Relaxed structures from a DFT study of atomic P adsorbed on Ni/Si-terminated NiSi(010) (axes b < a < c)

They can include metastable forms and reference structures, such as a clean host or a free molecule. Learned potentials proposed many of the starting structures, and made any amorphous part.

A slab (Ni40PSi40), relaxed in rev-vdW-DF2 with the first 32 atoms held:
81
Lattice="11.2008 0 0 -5.6004 10.3126 0 0 0 20" pbc="T T F"
Ni 1.742 0.04 6
Ni 7.342 0.04 6
Si -0.473 0.931 6
Si 5.128 0.931 6
Ni 1.058 2.618 6
Ni 6.659 2.618 6
Si 3.273 3.509 6
Si 8.873 3.509 6
Ni 1.742 5.196 6
Ni 7.343 5.196 6
Si -0.473 6.087 6
Si 5.128 6.087 6
Ni 1.058 7.774 6
Ni 6.659 7.774 6
Si -2.328 8.666 6
Si 3.273 8.666 6
Si 2.328 1.647 7.682
Si 7.928 1.647 7.682
Ni -1.058 2.538 7.682
Ni 4.542 2.538 7.682
Si 0.473 4.225 7.682
Si 6.073 4.225 7.682
Ni -1.742 5.117 7.682
Ni 3.858 5.117 7.682
Si -3.273 6.803 7.682
Si 2.328 6.803 7.682
Ni -1.058 7.695 7.682
Ni 4.542 7.695 7.682
Si 0.473 9.382 7.682
Si 6.073 9.382 7.682
Ni -1.742 10.273 7.682
Ni 3.858 10.273 7.682
Si 5.151 0.944 9.337
Ni 6.669 2.637 9.344
Si 3.261 3.514 9.332
Ni 1.744 5.199 9.336
Ni 7.362 5.202 9.346
Si -0.461 6.098 9.346
Si 5.154 6.098 9.339
Ni 1.723 0.048 9.386
Ni 7.349 0.052 9.362
Si -0.484 0.941 9.367
Ni 1.048 2.627 9.361
Si 8.883 3.507 9.364
Ni 1.062 7.792 9.374
Ni 6.658 7.791 9.363
Si -2.341 8.67 9.353
Si 3.271 8.68 9.359
Si 2.363 1.682 11.021
Si 7.911 1.65 11.049
Ni 4.541 2.556 10.994
Si 0.468 4.213 11.036
Si 6.082 4.227 11.029
Ni -1.717 5.12 11.021
Ni 3.892 5.115 10.99
Si -3.256 6.786 11.033
Si 2.352 6.772 11.004
Ni -1.064 7.695 11.032
Ni 4.522 7.691 11.04
Si 0.452 9.403 11.046
Ni -1.734 10.289 10.986
Ni 3.858 10.279 11.039
Ni -1.079 2.533 11.077
Si 6.033 9.379 11.062
Ni 1.77 0.097 12.516
Ni 1.086 7.793 12.52
Ni 7.322 0.083 12.627
Si 5.187 0.922 12.638
Ni 1.106 2.671 12.585
Ni 6.641 2.672 12.592
Ni 1.761 5.222 12.567
Ni 7.337 5.229 12.589
Ni 6.667 7.789 12.557
Si -2.421 8.658 12.633
Si -0.357 0.93 12.72
Si 3.249 3.504 12.683
Si 8.789 3.506 12.678
Si 5.197 6.046 12.67
Si -0.377 6.061 12.656
Si 3.227 8.535 12.75
P 9.154 0.046 13.97

A slab (Ni40PSi40), relaxed in rev-vdW-DF2 with the first 32 atoms held:
81
Lattice="11.2008 0 0 -5.6004 10.3126 0 0 0 20" pbc="T T F"
Ni 1.742 0.04 6
Ni 7.342 0.04 6
Si -0.473 0.931 6
Si 5.128 0.931 6
Ni 1.058 2.618 6
Ni 6.659 2.618 6
Si 3.273 3.509 6
Si 8.873 3.509 6
Ni 1.742 5.196 6
Ni 7.343 5.196 6
Si -0.473 6.087 6
Si 5.128 6.087 6
Ni 1.058 7.774 6
Ni 6.659 7.774 6
Si -2.328 8.666 6
Si 3.273 8.666 6
Si 2.328 1.647 7.682
Si 7.928 1.647 7.682
Ni -1.058 2.538 7.682
Ni 4.542 2.538 7.682
Si 0.473 4.225 7.682
Si 6.073 4.225 7.682
Ni -1.742 5.117 7.682
Ni 3.858 5.117 7.682
Si -3.273 6.803 7.682
Si 2.328 6.803 7.682
Ni -1.058 7.695 7.682
Ni 4.542 7.695 7.682
Si 0.473 9.382 7.682
Si 6.073 9.382 7.682
Ni -1.742 10.273 7.682
Ni 3.858 10.273 7.682
Si -0.456 0.925 9.343
Si 3.257 3.501 9.34
Si 8.852 3.509 9.34
Ni 1.747 5.207 9.339
Ni 7.343 5.208 9.347
Si -0.466 6.118 9.335
Si 5.151 6.103 9.328
Ni 6.669 7.798 9.345
Si 3.258 8.69 9.333
Ni 1.757 0.054 9.366
Ni 7.335 0.051 9.375
Si 5.128 0.921 9.371
Ni 1.058 2.623 9.359
Ni 6.663 2.621 9.393
Ni 1.046 7.793 9.373
Si -2.306 8.673 9.383
Ni -1.073 2.534 10.991
Ni 4.525 2.531 11.019
Si 0.465 4.218 10.991
Si 6.024 4.241 11.016
Ni -1.734 5.131 10.967
Ni 3.87 5.114 10.958
Si -3.28 6.802 11.037
Si 2.354 6.808 11.015
Ni 4.522 7.713 10.978
Si 6.077 9.371 11.022
Ni 3.885 10.276 11.033
Si 7.97 1.647 11.075
Si 2.307 1.667 11.095
Ni -1.098 7.67 11.116
Si 0.462 9.348 11.075
Ni -1.724 10.277 11.082
Ni 1.81 5.209 12.507
Ni 1.736 0.064 12.586
Ni 7.367 0.051 12.585
Ni 6.681 2.696 12.551
Ni 7.246 5.267 12.554
Ni 1.068 7.738 12.59
Ni 6.615 7.798 12.574
Si -0.367 0.856 12.658
Si 5.253 0.941 12.662
Ni 0.95 2.732 12.719
Si 3.22 3.466 12.677
Si 8.812 3.616 12.684
Si -0.363 5.942 12.72
Si 5.096 6.091 12.667
Si -2.452 8.632 12.714
Si 3.202 8.594 12.677
P -0.537 3.939 13.993
